Relaxed surfaces of Pb2O3 (P21/c)

Miller indices refer to the conventional cell with roughly a = 7.6 Å, b = 5.7 Å, c = 7.9 Å, beta = 112.9°. A slab's termination, or an adsorbate's site, needn't be the most stable one. Unless it was free, the lattice is the bulk crystal's, which may come from another functional.

A (100) slab (12 O and 8 Pb atoms), relaxed in RPBE:
20
Lattice="5.8316 0 0 0 8.1211 0 0 0 19.907" pbc="T T F"
O 3.444 1.137 7.426
Pb 1.411 2.059 7.407
O 5.303 5.197 7.426
Pb 1.505 6.119 7.407
O 2.285 3.968 8.636
O 0.631 8.029 8.636
Pb 4.359 0.575 9.202
Pb 4.388 4.636 9.202
O 5.569 2.652 9.343
O 3.179 6.712 9.343
O 2.653 1.409 10.564
O 0.263 5.47 10.564
Pb 1.444 3.486 10.705
Pb 1.472 7.546 10.705
O 5.201 0.092 11.271
O 3.547 4.153 11.271
Pb 4.327 2.002 12.5
O 0.529 2.924 12.481
Pb 4.421 6.063 12.5
O 2.387 6.984 12.481

A (100) slab with H added as an adsorbate (1 H, 12 O and 8 Pb atoms, net moment 1 μB), relaxed in RPBE with the first 10 atoms held:
21
Lattice="5.8316 0 0 0 8.1211 0 0 0 19.907" pbc="T T F"
O 3.444 1.137 6.176
Pb 1.411 2.059 6.157
O 5.303 5.197 6.176
Pb 1.505 6.119 6.157
O 2.285 3.968 7.386
O 0.631 8.029 7.386
Pb 4.359 0.575 7.952
Pb 4.388 4.636 7.952
O 5.569 2.652 8.093
O 3.179 6.712 8.093
Pb 1.469 3.411 9.425
O 0.264 5.381 9.393
O 2.593 1.465 9.459
Pb 1.448 7.522 9.538
O 5.129 0.296 9.99
O 3.531 4.071 10.019
Pb 4.21 1.942 11.249
O 0.389 3.232 11.31
Pb 5.236 5.325 11.537
O 1.511 6.6 11.841
H 1.359 7.341 12.454

A (100) slab (12 O and 8 Pb atoms), relaxed in RPBE with the first 10 atoms held:
20
Lattice="5.8316 0 0 0 8.1211 0 0 0 19.907" pbc="T T F"
O 3.444 1.137 6.176
Pb 1.411 2.059 6.157
O 5.303 5.197 6.176
Pb 1.505 6.119 6.157
O 2.285 3.968 7.386
O 0.631 8.029 7.386
Pb 4.359 0.575 7.952
Pb 4.388 4.636 7.952
O 5.569 2.652 8.093
O 3.179 6.712 8.093
O 0.266 5.419 9.289
O 2.556 1.354 9.389
Pb 1.489 3.402 9.404
Pb 1.449 7.541 9.451
O 5.205 0.321 9.942
O 3.548 3.972 9.966
Pb 4.315 2.028 11.234
O 0.486 3.298 11.291
O 1.621 6.804 11.389
Pb 5.568 5.557 11.566

A (100) slab with H added as an adsorbate (1 H, 24 O and 16 Pb atoms), relaxed in r2SCAN with the first 26 atoms held:
41
Lattice="5.6735 0 0 0 7.8784 0 0 0 26.8369" pbc="T T F"
Pb 1.368 1.975 6.122
Pb 1.468 5.914 6.122
O 3.366 1.114 6.208
O 5.145 5.054 6.208
O 2.247 3.844 7.306
O 0.59 7.784 7.306
Pb 4.245 0.629 7.97
Pb 4.265 4.568 7.97
O 5.403 2.605 8.136
O 3.108 6.544 8.136
O 2.449 1.353 9.191
O 0.388 5.292 9.191
Pb 1.443 3.35 9.328
Pb 1.394 7.289 9.328
O 5.092 0.152 9.918
O 3.418 4.092 9.918
Pb 4.199 2.295 11.343
O 0.709 2.972 11.275
Pb 4.311 6.235 11.343
O 2.128 6.911 11.275
Pb 1.475 0.679 12.994
Pb 1.362 4.618 12.994
O 4.965 0.003 13.062
O 3.546 3.942 13.062
O 0.581 2.822 14.419
O 2.255 6.761 14.419
Pb 4.318 3.586 15.022
Pb 4.217 7.514 15.032
O 5.322 5.6 15.159
O 3.286 1.63 15.323
O 0.297 0.353 16.304
Pb 1.454 2.33 16.415
O 2.554 4.295 16.388
Pb 1.423 6.21 16.381
O 5.202 3.334 17.024
O 3.412 6.876 17.088
O 0.349 6.164 18.241
Pb 4.141 4.855 18.275
Pb 5.054 0.345 18.403
O 1.628 1.526 18.543
H 1.548 2.28 19.143

A (100) slab (24 O and 16 Pb atoms), relaxed in r2SCAN with the first 26 atoms held:
40
Lattice="5.6735 0 0 0 7.8784 0 0 0 26.8369" pbc="T T F"
Pb 1.368 1.975 6.122
Pb 1.468 5.914 6.122
O 3.366 1.114 6.208
O 5.145 5.054 6.208
O 2.247 3.844 7.306
O 0.59 7.784 7.306
Pb 4.245 0.629 7.97
Pb 4.265 4.568 7.97
O 5.403 2.605 8.136
O 3.108 6.544 8.136
O 2.449 1.353 9.191
O 0.388 5.292 9.191
Pb 1.443 3.35 9.328
Pb 1.394 7.289 9.328
O 5.092 0.152 9.918
O 3.418 4.092 9.918
Pb 4.199 2.295 11.343
O 0.709 2.972 11.275
Pb 4.311 6.235 11.343
O 2.128 6.911 11.275
Pb 1.475 0.679 12.994
Pb 1.362 4.618 12.994
O 4.965 0.003 13.062
O 3.546 3.942 13.062
O 0.581 2.822 14.419
O 2.255 6.761 14.419
Pb 4.296 3.596 15.014
Pb 4.205 7.528 15.043
O 5.332 5.6 15.086
O 3.214 1.655 15.199
O 0.246 0.351 16.204
O 2.512 4.267 16.274
Pb 1.421 6.218 16.336
Pb 1.431 2.356 16.371
O 5.148 3.362 16.968
O 3.405 6.828 16.999
Pb 4.173 4.952 18.24
O 0.433 6.181 18.184
O 1.621 1.608 18.255
Pb 5.376 0.507 18.474

A (100) slab with H added as an adsorbate (1 H, 24 O and 16 Pb atoms, net moment 1 μB), relaxed in HSE06+D4 with the first 26 atoms held:
41
Lattice="5.6735 0 0 0 7.8784 0 0 0 26.8369" pbc="T T F"
Pb 1.368 1.975 6.122
Pb 1.468 5.914 6.122
O 3.366 1.114 6.208
O 5.145 5.054 6.208
O 2.247 3.844 7.306
O 0.59 7.784 7.306
Pb 4.245 0.629 7.97
Pb 4.265 4.568 7.97
O 5.403 2.605 8.136
O 3.108 6.544 8.136
O 2.449 1.353 9.191
O 0.388 5.292 9.191
Pb 1.443 3.35 9.328
Pb 1.394 7.289 9.328
O 5.092 0.152 9.918
O 3.418 4.092 9.918
Pb 4.199 2.295 11.343
O 0.709 2.972 11.275
Pb 4.311 6.235 11.343
O 2.128 6.911 11.275
Pb 1.475 0.679 12.994
Pb 1.362 4.618 12.994
O 4.965 0.003 13.062
O 3.546 3.942 13.062
O 0.581 2.822 14.419
O 2.255 6.761 14.419
Pb 4.328 3.557 14.976
Pb 4.209 7.505 15.003
O 3.308 1.613 15.147
O 5.31 5.595 15.097
O 0.249 0.285 16.249
O 2.578 4.339 16.267
Pb 1.409 6.197 16.298
Pb 1.475 2.311 16.401
O 5.116 3.315 16.955
O 3.377 6.906 16.982
Pb 4.097 4.847 18.148
O 0.355 6.097 18.114
Pb 5.071 0.281 18.354
O 1.534 1.432 18.595
H 1.446 2.173 19.202

A (100) slab with OH added as an adsorbate (1 H, 25 O and 16 Pb atoms, net moment 1 μB), relaxed in r2SCAN with the first 26 atoms held:
42
Lattice="5.6735 0 0 0 7.8784 0 0 0 26.8369" pbc="T T F"
Pb 1.368 1.975 6.122
Pb 1.468 5.914 6.122
O 3.366 1.114 6.208
O 5.145 5.054 6.208
O 2.247 3.844 7.306
O 0.59 7.784 7.306
Pb 4.245 0.629 7.97
Pb 4.265 4.568 7.97
O 5.403 2.605 8.136
O 3.108 6.544 8.136
O 2.449 1.353 9.191
O 0.388 5.292 9.191
Pb 1.443 3.35 9.328
Pb 1.394 7.289 9.328
O 5.092 0.152 9.918
O 3.418 4.092 9.918
Pb 4.199 2.295 11.343
O 0.709 2.972 11.275
Pb 4.311 6.235 11.343
O 2.128 6.911 11.275
Pb 1.475 0.679 12.994
Pb 1.362 4.618 12.994
O 4.965 0.003 13.062
O 3.546 3.942 13.062
O 0.581 2.822 14.419
O 2.255 6.761 14.419
Pb 4.268 3.571 15.021
Pb 4.222 7.559 15.01
O 3.195 1.646 15.153
O 5.251 5.58 15.168
O 0.313 0.344 16.122
O 2.516 4.309 16.26
Pb 1.372 6.272 16.333
Pb 1.386 2.31 16.406
O 5.101 3.172 17.007
O 3.414 6.987 16.987
Pb 4.232 5.055 18.143
O 2.159 1.752 18.204
O 0.525 5.961 18.2
Pb 4.035 0.718 18.535
H 2.327 6.351 19.534
O 3.284 6.473 19.686

A (100) slab with OH added as an adsorbate (1 H, 25 O and 16 Pb atoms, net moment 1 μB), relaxed in r2SCAN with the first 26 atoms held:
42
Lattice="5.6735 0 0 0 7.8784 0 0 0 26.8369" pbc="T T F"
Pb 1.368 1.975 6.122
Pb 1.468 5.914 6.122
O 3.366 1.114 6.208
O 5.145 5.054 6.208
O 2.247 3.844 7.306
O 0.59 7.784 7.306
Pb 4.245 0.629 7.97
Pb 4.265 4.568 7.97
O 5.403 2.605 8.136
O 3.108 6.544 8.136
O 2.449 1.353 9.191
O 0.388 5.292 9.191
Pb 1.443 3.35 9.328
Pb 1.394 7.289 9.328
O 5.092 0.152 9.918
O 3.418 4.092 9.918
Pb 4.199 2.295 11.343
O 0.709 2.972 11.275
Pb 4.311 6.235 11.343
O 2.128 6.911 11.275
Pb 1.475 0.679 12.994
Pb 1.362 4.618 12.994
O 4.965 0.003 13.062
O 3.546 3.942 13.062
O 0.581 2.822 14.419
O 2.255 6.761 14.419
Pb 4.267 3.57 15.003
Pb 4.236 7.547 15.048
O 3.215 1.641 15.143
O 5.249 5.562 15.275
O 0.35 0.349 16.117
O 2.543 4.289 16.194
Pb 1.409 2.321 16.357
Pb 1.441 6.305 16.372
O 5.059 3.094 17.027
O 3.384 7.074 17.046
Pb 4.331 5.077 18.07
O 2.115 1.887 18.201
O 0.699 5.729 18.21
Pb 4.213 1.444 18.525
H 2.921 3.536 19.73
O 3.891 3.561 19.699

A (100) slab with OH added as an adsorbate (1 H, 25 O and 16 Pb atoms), relaxed in r2SCAN with the first 26 atoms held:
42
Lattice="5.6735 0 0 0 7.8784 0 0 0 26.8369" pbc="T T F"
Pb 1.368 1.975 6.122
Pb 1.468 5.914 6.122
O 3.366 1.114 6.208
O 5.145 5.054 6.208
O 2.247 3.844 7.306
O 0.59 7.784 7.306
Pb 4.245 0.629 7.97
Pb 4.265 4.568 7.97
O 5.403 2.605 8.136
O 3.108 6.544 8.136
O 2.449 1.353 9.191
O 0.388 5.292 9.191
Pb 1.443 3.35 9.328
Pb 1.394 7.289 9.328
O 5.092 0.152 9.918
O 3.418 4.092 9.918
Pb 4.199 2.295 11.343
O 0.709 2.972 11.275
Pb 4.311 6.235 11.343
O 2.128 6.911 11.275
Pb 1.475 0.679 12.994
Pb 1.362 4.618 12.994
O 4.965 0.003 13.062
O 3.546 3.942 13.062
O 0.581 2.822 14.419
O 2.255 6.761 14.419
Pb 4.28 3.605 15.05
Pb 4.239 7.502 14.993
O 5.306 5.578 15.131
O 3.26 1.623 15.261
O 2.49 4.295 16.132
O 0.281 0.358 16.206
Pb 1.412 2.366 16.377
Pb 1.419 6.257 16.362
O 5.14 3.108 17.048
O 3.46 7.022 17.009
Pb 4.234 1.083 18.052
O 2.212 1.789 18.19
O 0.67 5.926 18.213
Pb 4.284 5.371 18.545
O 4.196 7.466 19.768
H 3.33 7.596 20.181

A (100) slab with OH added as an adsorbate (1 H, 25 O and 16 Pb atoms, net moment 1 μB), relaxed in r2SCAN with the first 26 atoms held:
42
Lattice="5.6735 0 0 0 7.8784 0 0 0 26.8369" pbc="T T F"
Pb 1.368 1.975 6.122
Pb 1.468 5.914 6.122
O 3.366 1.114 6.208
O 5.145 5.054 6.208
O 2.247 3.844 7.306
O 0.59 7.784 7.306
Pb 4.245 0.629 7.97
Pb 4.265 4.568 7.97
O 5.403 2.605 8.136
O 3.108 6.544 8.136
O 2.449 1.353 9.191
O 0.388 5.292 9.191
Pb 1.443 3.35 9.328
Pb 1.394 7.289 9.328
O 5.092 0.152 9.918
O 3.418 4.092 9.918
Pb 4.199 2.295 11.343
O 0.709 2.972 11.275
Pb 4.311 6.235 11.343
O 2.128 6.911 11.275
Pb 1.475 0.679 12.994
Pb 1.362 4.618 12.994
O 4.965 0.003 13.062
O 3.546 3.942 13.062
O 0.581 2.822 14.419
O 2.255 6.761 14.419
Pb 4.278 3.603 15.049
Pb 4.24 7.505 14.995
O 5.301 5.575 15.132
O 3.259 1.625 15.251
O 2.493 4.296 16.135
O 0.295 0.355 16.184
Pb 1.411 2.362 16.373
Pb 1.418 6.26 16.359
O 5.141 3.122 17.049
O 3.459 7.024 17.008
Pb 4.222 1.08 18.078
O 2.207 1.802 18.19
O 0.661 5.924 18.207
Pb 4.275 5.354 18.526
O 4.141 7.441 19.786
H 3.252 7.563 20.15

A (100) slab with OH added as an adsorbate (1 H, 25 O and 16 Pb atoms), relaxed in r2SCAN with the first 26 atoms held:
42
Lattice="5.6735 0 0 0 7.8784 0 0 0 26.8369" pbc="T T F"
Pb 1.368 1.975 6.122
Pb 1.468 5.914 6.122
O 3.366 1.114 6.208
O 5.145 5.054 6.208
O 2.247 3.844 7.306
O 0.59 7.784 7.306
Pb 4.245 0.629 7.97
Pb 4.265 4.568 7.97
O 5.403 2.605 8.136
O 3.108 6.544 8.136
O 2.449 1.353 9.191
O 0.388 5.292 9.191
Pb 1.443 3.35 9.328
Pb 1.394 7.289 9.328
O 5.092 0.152 9.918
O 3.418 4.092 9.918
Pb 4.199 2.295 11.343
O 0.709 2.972 11.275
Pb 4.311 6.235 11.343
O 2.128 6.911 11.275
Pb 1.475 0.679 12.994
Pb 1.362 4.618 12.994
O 4.965 0.003 13.062
O 3.546 3.942 13.062
O 0.581 2.822 14.419
O 2.255 6.761 14.419
Pb 4.32 3.587 15.027
Pb 4.213 7.51 15.024
O 5.315 5.594 15.158
O 3.298 1.631 15.273
O 0.284 0.339 16.314
Pb 1.462 2.318 16.392
O 2.566 4.306 16.394
Pb 1.408 6.21 16.39
O 5.197 3.305 17.05
O 3.397 6.919 17.087
O 0.327 6.145 18.234
Pb 4.096 4.805 18.291
Pb 4.962 0.301 18.386
O 1.726 1.534 18.524
O 1.915 2.644 19.425
H 1.056 3.094 19.398

A (100) slab with OH added as an adsorbate (1 H, 25 O and 16 Pb atoms, net moment 1 μB), relaxed in HSE06+D4 with the first 26 atoms held:
42
Lattice="5.6735 0 0 0 7.8784 0 0 0 26.8369" pbc="T T F"
Pb 1.368 1.975 6.122
Pb 1.468 5.914 6.122
O 3.366 1.114 6.208
O 5.145 5.054 6.208
O 2.247 3.844 7.306
O 0.59 7.784 7.306
Pb 4.245 0.629 7.97
Pb 4.265 4.568 7.97
O 5.403 2.605 8.136
O 3.108 6.544 8.136
O 2.449 1.353 9.191
O 0.388 5.292 9.191
Pb 1.443 3.35 9.328
Pb 1.394 7.289 9.328
O 5.092 0.152 9.918
O 3.418 4.092 9.918
Pb 4.199 2.295 11.343
O 0.709 2.972 11.275
Pb 4.311 6.235 11.343
O 2.128 6.911 11.275
Pb 1.475 0.679 12.994
Pb 1.362 4.618 12.994
O 4.965 0.003 13.062
O 3.546 3.942 13.062
O 0.581 2.822 14.419
O 2.255 6.761 14.419
Pb 4.261 3.571 14.981
Pb 4.241 7.551 15.027
O 3.238 1.64 15.129
O 5.232 5.563 15.256
O 0.367 0.339 16.043
O 2.52 4.278 16.114
Pb 1.405 2.319 16.297
Pb 1.448 6.304 16.318
O 5.061 3.117 16.972
O 3.389 7.052 16.988
Pb 4.365 5.12 17.974
O 2.095 1.89 18.122
O 0.711 5.76 18.141
Pb 4.179 1.501 18.481
O 3.852 3.639 19.594
H 2.887 3.659 19.644
